Relaxed structures: Pm-3m PrCd(100) on R-3m PtCoO2(0001)

7 cells of PrCd(100) on 15 of PtCoO2(0001), with [012] along [2-1-10]; the film is strained by +1.6% and −2.3% in the plane and +0.8% along its normal. The learned potential PET-MAD placed the film on the substrate, for up to three pairs of terminations. DFT then relaxed up to 6 Å on each side of the interface, with the rest of the substrate held and the rest of the film rigid, and the same atoms of each slab alone.

The interface (21 Cd, 30 Co, 60 O, 21 Pr and 30 Pt atoms), relaxed in r2SCAN+rVV10:
162
Lattice="-4.223 -7.3145 0 9.8538 -7.3145 0 0 0 35.84" pbc="T T F"
O 2.818 -11.378 6.787
O 5.633 -11.378 6.787
O -1.405 -8.94 6.787
O 1.41 -8.94 6.787
O 4.225 -8.94 6.787
O 7.041 -8.94 6.787
O -2.813 -6.502 6.787
O 0.002 -6.502 6.787
O 2.818 -6.502 6.787
O 5.633 -6.502 6.787
O 8.448 -6.502 6.787
O -1.405 -4.064 6.787
O 1.41 -4.064 6.787
O 4.225 -4.064 6.787
O 0.002 -1.626 6.787
Co 5.632 -13.004 7.657
Co 1.41 -10.566 7.657
Co 4.225 -10.566 7.657
Co 7.04 -10.566 7.657
Co -2.814 -8.128 7.657
Co 0.002 -8.128 7.657
Co 2.817 -8.128 7.657
Co 5.633 -8.128 7.657
Co 8.448 -8.128 7.657
Co -1.406 -5.69 7.657
Co 1.41 -5.69 7.657
Co 4.225 -5.69 7.657
Co 7.04 -5.69 7.657
Co 0.002 -3.252 7.657
Co 2.817 -3.252 7.657
O 4.225 -12.193 8.654
O 0.002 -9.755 8.654
O 2.817 -9.755 8.654
O 5.632 -9.755 8.654
O -1.406 -7.317 8.654
O 1.409 -7.317 8.654
O 4.225 -7.317 8.654
O 7.04 -7.317 8.654
O -2.814 -4.878 8.654
O 0.002 -4.878 8.654
O 2.817 -4.878 8.654
O 5.633 -4.879 8.654
O -1.406 -2.44 8.654
O 1.409 -2.44 8.654
O 0.002 -0.002 8.654
Pt 4.223 -12.192 10.624
Pt 0 -9.754 10.624
Pt 2.815 -9.754 10.624
Pt 5.63 -9.754 10.624
Pt -1.408 -7.316 10.624
Pt 1.407 -7.316 10.624
Pt 4.223 -7.316 10.624
Pt 7.038 -7.316 10.624
Pt -2.816 -4.878 10.624
Pt 0 -4.878 10.624
Pt 2.815 -4.878 10.624
Pt 5.63 -4.878 10.624
Pt -1.408 -2.439 10.624
Pt 1.407 -2.439 10.624
Pt 0 -0.001 10.624
O 4.232 -12.18 12.624
O 7.034 -12.183 12.628
O 0.002 -9.755 12.615
O 2.818 -9.728 12.627
O 5.627 -9.739 12.63
O -1.421 -7.33 12.623
O 1.398 -7.324 12.631
O 4.227 -7.308 12.643
O 7.034 -7.301 12.631
O -0.015 -4.887 12.625
O 2.808 -4.895 12.617
O 5.635 -4.881 12.62
O 1.4 -2.45 12.629
O -1.396 -2.433 12.633
O 0.002 -0.01 12.634
Co 2.831 -11.364 13.573
Co 5.637 -11.363 13.607
Co -1.421 -8.963 13.575
Co 1.405 -8.939 13.588
Co 4.228 -8.936 13.618
Co 7.049 -8.936 13.598
Co -2.813 -6.495 13.605
Co -0.016 -6.501 13.593
Co 2.798 -6.503 13.606
Co 5.626 -6.487 13.614
Co 8.461 -6.496 13.595
Co -1.418 -4.063 13.612
Co 1.399 -4.089 13.585
Co 4.214 -4.079 13.561
Co 0.009 -1.629 13.626
O 5.629 -12.986 14.549
O 1.403 -10.568 14.534
O 1.384 -5.712 14.54
O 7.064 -5.654 14.537
O 4.219 -10.546 14.559
O 7.041 -10.546 14.568
O -2.777 -8.125 14.575
O -0.046 -8.149 14.59
O 2.807 -8.129 14.62
O 5.658 -8.13 14.559
O 8.448 -8.119 14.558
O -1.425 -5.681 14.553
O 4.175 -5.656 14.576
O 0.014 -3.266 14.572
O 2.817 -3.315 14.562
Pt -1.313 -7.958 16.311
Pt 3.363 -4.489 16.473
Pt 6.821 -5.271 16.581
Pt 0.546 -3.932 16.551
Pr 1.198 -9.831 16.676
Pt 8.558 -8.12 16.739
Pt 5.827 -7.904 16.661
Pt 3.196 -7.577 16.733
Pt 5.375 -12.896 16.76
Pt 4.254 -10.434 16.879
Pt 7.006 -10.31 16.882
Pt 0.801 -6.484 16.977
Pt -1.698 -5.371 17.008
Pt -3.271 -7.554 18.085
Pt 4.825 -5.968 18.099
Pt 2.401 -2.602 18.094
Pr -0.488 -2.727 18.788
Pr 7.67 -6.578 18.941
Pr 4.387 -8.783 19.096
Pr 2.25 -5.388 19.105
Pr 6.361 -11.874 19.158
Pr -0.682 -7.377 19.208
Cd -3.658 -7.378 20.91
Cd 5.021 -5.851 20.887
Cd 2.63 -2.731 20.908
Cd 3.608 -11.223 21.29
Cd 7.131 -9.258 21.327
Cd 1.725 -8.279 21.291
Cd -0.667 -4.893 21.397
Pr 6.439 -11.896 23.012
Pr 0.977 -10.76 23.043
Pr 4.403 -8.575 23.038
Pr 7.63 -6.597 23.032
Pr 2.154 -5.497 23.024
Pr -1.081 -7.62 23.132
Pr -0.022 -2.375 23.151
Cd 3.835 -11.273 25.012
Cd 7.053 -9.183 25.012
Cd 1.623 -8.138 25.012
Cd -3.806 -7.093 25.012
Cd 4.841 -6.048 25.012
Cd -0.589 -5.003 25.012
Cd 2.629 -2.913 25.012
Pr 6.547 -11.805 27.025
Pr 1.118 -10.76 27.025
Pr 4.335 -8.67 27.025
Pr -1.095 -7.625 27.025
Pr 7.553 -6.58 27.025
Pr 2.123 -5.535 27.025
Pr -0.089 -2.4 27.025
Cd 3.835 -11.282 28.92
Cd 7.052 -9.192 28.92
Cd 1.623 -8.147 28.92
Cd -3.807 -7.102 28.92
Cd 4.84 -6.057 28.92
Cd -0.589 -5.012 28.92
Cd 2.628 -2.922 28.92

The strained slab of Pm-3m PrCd(100) alone (21 Cd and 21 Pr atoms), relaxed in r2SCAN+rVV10:
42
Lattice="-4.223 -7.3145 0 9.8538 -7.3145 0 0 0 23.04" pbc="T T F"
Pr 6.496 -11.693 6.878
Pr 1.062 -10.645 6.88
Pr 4.284 -8.557 6.873
Pr -1.147 -7.509 6.882
Pr 7.499 -6.464 6.879
Pr 2.066 -5.419 6.876
Pr -0.144 -2.284 6.876
Cd 3.781 -11.165 8.658
Cd 6.996 -9.079 8.659
Cd 1.574 -8.032 8.659
Cd -3.864 -6.989 8.664
Cd 4.78 -5.946 8.657
Cd -0.644 -4.894 8.664
Cd 2.568 -2.808 8.661
Pr 6.493 -11.69 10.595
Pr 1.063 -10.645 10.593
Pr 4.282 -8.556 10.597
Pr -1.146 -7.51 10.594
Pr 7.496 -6.464 10.593
Pr 2.07 -5.42 10.596
Pr -0.144 -2.284 10.598
Cd 3.779 -11.166 12.517
Cd 6.996 -9.076 12.517
Cd 1.566 -8.031 12.517
Cd -3.863 -6.986 12.517
Cd 4.784 -5.942 12.517
Cd -0.645 -4.896 12.517
Cd 2.572 -2.807 12.517
Pr 6.49 -11.698 14.531
Pr 1.061 -10.653 14.531
Pr 4.278 -8.563 14.531
Pr -1.151 -7.518 14.531
Pr 7.496 -6.473 14.531
Pr 2.066 -5.428 14.531
Pr -0.146 -2.293 14.531
Cd 3.778 -11.175 16.425
Cd 6.996 -9.085 16.425
Cd 1.566 -8.04 16.425
Cd -3.864 -6.995 16.425
Cd 4.783 -5.95 16.425
Cd -0.646 -4.905 16.425
Cd 2.571 -2.815 16.425

The interface (21 Cd, 30 Co, 60 O, 21 Pr and 30 Pt atoms), relaxed in r2SCAN+rVV10:
162
Lattice="-4.223 -7.3145 0 9.8538 -7.3145 0 0 0 35.84" pbc="T T F"
Pt 5.635 -14.604 7.026
Pt 4.227 -12.166 7.026
Pt 7.042 -12.166 7.026
Pt 0.004 -9.728 7.026
Pt 2.819 -9.728 7.026
Pt 5.635 -9.728 7.026
Pt 8.45 -9.728 7.026
Pt -1.404 -7.29 7.026
Pt 1.412 -7.29 7.026
Pt 4.227 -7.29 7.026
Pt 7.042 -7.29 7.026
Pt 0.004 -4.852 7.026
Pt 2.819 -4.852 7.026
Pt 5.635 -4.852 7.026
Pt 1.412 -2.414 7.026
O 4.225 -12.188 9.132
O 0.002 -9.75 9.132
O 2.817 -9.75 9.132
O 5.633 -9.75 9.132
O -4.221 -7.312 9.132
O -1.406 -7.312 9.132
O 1.41 -7.312 9.132
O 4.225 -7.312 9.132
O 7.04 -7.312 9.132
O -2.813 -4.874 9.132
O 0.002 -4.873 9.132
O 2.817 -4.873 9.132
O 5.633 -4.873 9.132
O -1.406 -2.435 9.132
O 1.41 -2.435 9.132
Co 2.817 -11.376 10.068
Co 5.632 -11.376 10.068
Co -1.406 -8.938 10.068
Co 1.409 -8.938 10.068
Co 4.224 -8.938 10.068
Co 7.04 -8.938 10.068
Co -2.814 -6.5 10.068
Co 0.001 -6.5 10.068
Co 2.817 -6.5 10.068
Co 5.632 -6.5 10.068
Co 8.447 -6.5 10.068
Co -1.406 -4.061 10.068
Co 1.409 -4.061 10.068
Co 4.224 -4.061 10.068
Co 0.001 -1.623 10.068
O 5.632 -13.002 11.03
O 1.409 -10.563 11.03
O 4.225 -10.563 11.03
O 7.04 -10.563 11.03
O -2.814 -8.125 11.03
O 0.002 -8.125 11.03
O 2.817 -8.125 11.03
O 5.632 -8.125 11.03
O 8.448 -8.125 11.03
O -1.406 -5.687 11.03
O 1.409 -5.687 11.03
O 4.225 -5.687 11.03
O 7.04 -5.687 11.03
O 0.002 -3.249 11.03
O 2.817 -3.249 11.03
Pt 5.627 -13.013 13.024
Pt 1.419 -10.555 13.023
Pt 4.226 -10.56 13.029
Pt 7.022 -10.575 13.032
Pt -2.821 -8.131 13.021
Pt 0.005 -8.117 13.02
Pt 2.821 -8.113 13.023
Pt 5.626 -8.137 13.032
Pt 8.432 -8.137 13.022
Pt -1.411 -5.691 13.022
Pt 1.417 -5.681 13.017
Pt 4.242 -5.68 13.018
Pt 7.045 -5.688 13.023
Pt -0.009 -3.255 13.018
Pt 2.82 -3.234 13.015
O 5.622 -13.024 15.029
O 4.229 -10.56 15.041
O 7.002 -10.59 15.047
O 1.43 -10.54 15.025
O 8.416 -8.151 15.023
O -2.827 -8.141 15.022
O 0.009 -8.104 15.017
O 2.825 -8.102 15.028
O 5.616 -8.149 15.049
O -1.413 -5.699 15.021
O 1.427 -5.672 15.012
O 4.259 -5.67 15.013
O 7.051 -5.69 15.026
O -0.015 -3.261 15.013
O 2.826 -3.224 15.008
Co 2.839 -4.854 15.94
Co 4.231 -12.195 15.978
Co 5.611 -9.767 16.034
Co 8.421 -9.779 15.971
Co 0.005 -9.722 15.974
Co 2.827 -9.727 15.979
Co -1.416 -7.324 15.978
Co 1.425 -7.281 15.979
Co 4.218 -7.285 15.991
Co 7.03 -7.323 15.987
Co 9.833 -7.342 15.973
Co -2.824 -4.918 16
Co 0.014 -4.881 15.97
Co 5.661 -4.85 15.988
Co 1.402 -2.456 15.969
O -1.424 -8.951 17
O 1.392 -8.889 16.96
O -2.839 -6.561 17.018
O 0.001 -6.498 16.953
O 5.642 -6.454 16.971
O 8.435 -6.527 16.967
O 2.835 -6.428 17.011
O -1.391 -4.118 16.957
O 1.44 -4.075 16.991
O 4.275 -4.019 16.974
O -0.053 -1.677 16.971
O 2.852 -11.357 17.067
O 5.66 -11.412 17.079
O 6.996 -8.957 17.085
O 4.188 -8.905 17.072
Pr 1.252 -1.038 18.735
Pr 5.414 -7.764 18.822
Pr 2.988 -4.621 18.794
Pr 4.43 -12.578 18.879
Pr 7.639 -10.565 18.874
Pr 2.19 -9.793 18.882
Pr 0.044 -6.486 19.208
Cd 8.298 -8.036 20.849
Cd 0.466 -3.682 20.843
Cd -0.496 -9.268 20.863
Cd 2.862 -7.159 20.898
Cd -2.801 -5.88 20.902
Cd 5.787 -5.009 20.862
Cd 4.902 -10.14 20.978
Pr 0.014 -6.495 22.663
Pr 4.372 -12.764 22.776
Pr 7.662 -10.658 22.773
Pr 2.175 -9.672 22.771
Pr 5.495 -7.558 22.798
Pr 3.155 -4.465 22.755
Pr 1.058 -1.23 22.784
Cd 4.928 -10.16 24.676
Cd -0.501 -9.115 24.676
Cd 8.146 -8.07 24.676
Cd 2.716 -7.025 24.676
Cd -2.713 -5.98 24.676
Cd 5.934 -4.935 24.676
Cd 0.504 -3.89 24.676
Pr 4.423 -12.781 26.69
Pr 7.64 -10.692 26.69
Pr 2.21 -9.647 26.69
Pr 5.428 -7.557 26.69
Pr -0.001 -6.512 26.69
Pr 3.216 -4.422 26.69
Pr 1.004 -1.287 26.69
Cd 4.928 -10.169 28.584
Cd -0.502 -9.124 28.584
Cd 8.145 -8.079 28.584
Cd 2.716 -7.034 28.584
Cd -2.714 -5.989 28.584
Cd 5.933 -4.944 28.584
Cd 0.504 -3.899 28.584

The interface (21 Cd, 30 Co, 60 O, 21 Pr and 30 Pt atoms), relaxed in r2SCAN+rVV10:
162
Lattice="-4.223 -7.3145 0 9.8538 -7.3145 0 0 0 34.56" pbc="T T F"
O 2.818 -11.378 6.69
O 5.633 -11.378 6.69
O -1.405 -8.94 6.69
O 1.41 -8.94 6.69
O 4.225 -8.94 6.69
O 7.041 -8.94 6.69
O -2.813 -6.502 6.69
O 0.002 -6.502 6.69
O 2.818 -6.502 6.69
O 5.633 -6.502 6.69
O 8.448 -6.502 6.69
O -1.405 -4.064 6.69
O 1.41 -4.064 6.69
O 4.225 -4.064 6.69
O 0.002 -1.626 6.69
Co 5.632 -13.004 7.56
Co 1.41 -10.566 7.56
Co 4.225 -10.566 7.56
Co 7.04 -10.566 7.56
Co -2.814 -8.128 7.56
Co 0.002 -8.128 7.56
Co 2.817 -8.128 7.56
Co 5.633 -8.128 7.56
Co 8.448 -8.128 7.56
Co -1.406 -5.69 7.56
Co 1.41 -5.69 7.56
Co 4.225 -5.69 7.56
Co 7.04 -5.69 7.56
Co 0.002 -3.252 7.56
Co 2.817 -3.252 7.56
O 4.225 -12.193 8.557
O 0.002 -9.755 8.557
O 2.817 -9.755 8.557
O 5.632 -9.755 8.557
O -1.406 -7.317 8.557
O 1.409 -7.317 8.557
O 4.225 -7.317 8.557
O 7.04 -7.317 8.557
O -2.814 -4.878 8.557
O 0.002 -4.878 8.557
O 2.817 -4.878 8.557
O 5.633 -4.879 8.557
O -1.406 -2.44 8.557
O 1.409 -2.44 8.557
O 0.002 -0.002 8.557
Pt 4.223 -12.192 10.527
Pt 0 -9.754 10.527
Pt 2.815 -9.754 10.527
Pt 5.63 -9.754 10.527
Pt -1.408 -7.316 10.527
Pt 1.407 -7.316 10.527
Pt 4.223 -7.316 10.527
Pt 7.038 -7.316 10.527
Pt -2.816 -4.878 10.527
Pt 0 -4.878 10.527
Pt 2.815 -4.878 10.527
Pt 5.63 -4.878 10.527
Pt -1.408 -2.439 10.527
Pt 1.407 -2.439 10.527
Pt 0 -0.001 10.527
O 4.227 -12.201 12.528
O -0.007 -9.754 12.523
O 2.821 -9.753 12.522
O 5.633 -9.757 12.533
O 8.443 -9.753 12.537
O -1.408 -7.311 12.53
O 1.407 -7.308 12.525
O 4.223 -7.32 12.526
O 7.041 -7.327 12.533
O -2.812 -4.878 12.533
O -0.003 -4.873 12.532
O 2.812 -4.878 12.526
O 5.63 -4.884 12.522
O 1.402 -2.435 12.53
O 0.002 -0.001 12.534
Co 2.821 -11.382 13.485
Co 5.633 -11.383 13.504
Co -1.414 -8.941 13.498
Co 1.411 -8.935 13.482
Co 4.225 -8.94 13.502
Co 7.038 -8.945 13.52
Co -2.812 -6.502 13.509
Co 0.001 -6.493 13.502
Co 2.817 -6.502 13.496
Co 5.624 -6.513 13.497
Co 8.45 -6.517 13.507
Co -1.409 -4.066 13.514
Co 1.407 -4.063 13.5
Co 4.217 -4.072 13.49
Co -0.006 -1.622 13.513
O 1.409 -10.566 14.415
O 0.004 -8.132 14.431
O 2.812 -8.122 14.446
O 4.227 -5.7 14.446
O 7.035 -5.689 14.432
O 5.632 -13.013 14.463
O 4.223 -10.565 14.454
O 7.024 -10.578 14.472
O -2.822 -8.123 14.467
O 5.62 -8.135 14.469
O 8.44 -8.134 14.484
O -1.401 -5.688 14.466
O 1.419 -5.683 14.46
O 2.814 -3.253 14.454
O 0.014 -3.247 14.458
Pt 1.399 -10.562 16.5
Pt -0.049 -8.131 16.527
Pt 7.06 -5.685 16.524
Pt 5.613 -13.109 16.636
Pt 4.203 -10.559 16.634
Pt 2.832 -3.23 16.647
Pt 0.098 -3.124 16.632
Pt 6.952 -10.734 16.651
Pt 2.763 -8.167 16.672
Pt 5.504 -8.105 16.698
Pt -2.855 -8.017 16.655
Pt 1.568 -5.709 16.693
Pt -1.142 -5.577 16.702
Pt 4.285 -5.639 16.679
Pt 8.279 -8.226 16.816
Cd 4.309 -12.273 18.742
Cd -1.398 -3.065 18.748
Cd 2.588 -9.831 18.783
Cd -1.568 -8.81 18.785
Cd 0.517 -7.004 18.799
Cd 6.563 -6.858 18.801
Cd 4.418 -3.948 18.79
Pr -2.408 -5.798 19.106
Pr 5.677 -9.688 19.234
Pr 3.536 -6.895 19.191
Pr 1.3 -4.134 19.169
Pr 9.447 -7.82 19.495
Pr 2.328 -12.076 21.015
Pr 0.483 -9.027 21.02
Cd -1.433 -3.206 21.745
Cd 5.446 -12.425 21.825
Cd 3.576 -9.29 21.831
Cd 6.283 -7.749 21.826
Cd 0.827 -6.045 21.832
Cd 3.447 -4.49 21.775
Cd 1.681 -1.265 21.89
Pr 2.542 -12.094 23.972
Pr 5.76 -10.005 23.972
Pr 0.33 -8.96 23.972
Pr 8.977 -7.915 23.972
Pr 3.548 -6.87 23.972
Pr -1.882 -5.825 23.972
Pr 1.336 -3.735 23.972
Cd 5.258 -12.618 26.041
Cd 3.046 -9.483 26.041
Cd -2.384 -8.438 26.041
Cd 6.263 -7.394 26.041
Cd 0.834 -6.348 26.041
Cd 4.051 -4.259 26.041
Cd -1.378 -3.214 26.041
Pr 2.541 -12.101 27.864
Pr 5.758 -10.011 27.864
Pr 0.329 -8.966 27.864
Pr 8.976 -7.922 27.864
Pr 3.546 -6.877 27.864
Pr -1.883 -5.832 27.864
Pr 1.334 -3.742 27.864

The strained slab of Pm-3m PrCd(100) alone (21 Cd and 21 Pr atoms), relaxed in r2SCAN+rVV10:
42
Lattice="-4.223 -7.3145 0 9.8538 -7.3145 0 0 0 23.04" pbc="T T F"
Cd 5.191 -12.651 6.73
Cd 2.979 -9.516 6.73
Cd -2.451 -8.471 6.73
Cd 6.196 -7.426 6.73
Cd 0.767 -6.381 6.73
Cd 3.984 -4.292 6.73
Cd -1.446 -3.247 6.73
Pr 2.476 -12.129 8.621
Pr 5.693 -10.039 8.621
Pr 0.264 -8.994 8.621
Pr 8.911 -7.949 8.621
Pr 3.481 -6.904 8.621
Pr -1.948 -5.859 8.621
Pr 1.269 -3.769 8.621
Cd 5.19 -12.65 10.621
Cd 2.978 -9.515 10.621
Cd -2.451 -8.471 10.621
Cd 6.196 -7.426 10.621
Cd 0.766 -6.381 10.621
Cd 3.984 -4.291 10.621
Cd -1.446 -3.246 10.621
Pr 2.475 -12.128 12.526
Pr 5.692 -10.038 12.526
Pr 0.263 -8.993 12.526
Pr 8.91 -7.948 12.526
Pr 3.48 -6.903 12.526
Pr -1.949 -5.858 12.526
Pr 1.268 -3.768 12.526
Cd 5.19 -12.652 14.596
Cd 2.978 -9.517 14.596
Cd -2.451 -8.472 14.596
Cd 6.196 -7.427 14.596
Cd 0.766 -6.382 14.596
Cd 3.984 -4.292 14.596
Cd -1.446 -3.247 14.596
Pr 2.473 -12.135 16.418
Pr 5.691 -10.045 16.418
Pr 0.261 -9 16.418
Pr 8.908 -7.955 16.418
Pr 3.478 -6.91 16.418
Pr -1.951 -5.865 16.418
Pr 1.266 -3.775 16.418
